Relaxed crystal structures

MgZr3N (Pm-3m), relaxed in BEEF-vdW:
{"group": "Pm-3m", "cell": {"a": 4.532}, "sites": [["Zr", "3c", 0, 0.5, 0.5], ["Mg", "1a", 0, 0, 0], ["N", "1b", 0.5, 0.5, 0.5]]}

MgZr3O (Pm-3m), relaxed in r2SCAN:
{"group": "Pm-3m", "cell": {"a": 4.505}, "sites": [["Zr", "3c", 0, 0.5, 0.5], ["Mg", "1a", 0, 0, 0], ["O", "1b", 0.5, 0.5, 0.5]]}

LiZr3O (Pm-3m), relaxed in r2SCAN:
{"group": "Pm-3m", "cell": {"a": 4.457}, "sites": [["Zr", "3c", 0, 0.5, 0.5], ["Li", "1a", 0, 0, 0], ["O", "1b", 0.5, 0.5, 0.5]]}

MgZr3N (P3m1), relaxed in r2SCAN:
{"group": "P3m1", "cell": {"a": 3.24, "c": 10.596}, "sites": [["Zr", "1b", "1/3", "2/3", 0], ["N", "1a", 0, 0, 0.118], ["Zr", "1c", "2/3", "1/3", 0.2403], ["Zr", "1b", "1/3", "2/3", 0.4923], ["Mg", "1c", "2/3", "1/3", 0.7492]]}

MgZr3N (Cmcm), relaxed in r2SCAN:
{"group": "Cmcm", "cell": {"a": 3.32, "b": 12.199, "c": 9.229}, "sites": [["Mg", "4c", 0, 0.2565, 0.25], ["Zr", "4c", 0, 0.9697, 0.25], ["Zr", "8f", 0, 0.3805, 0.5338], ["N", "4a", 0, 0, 0]]}
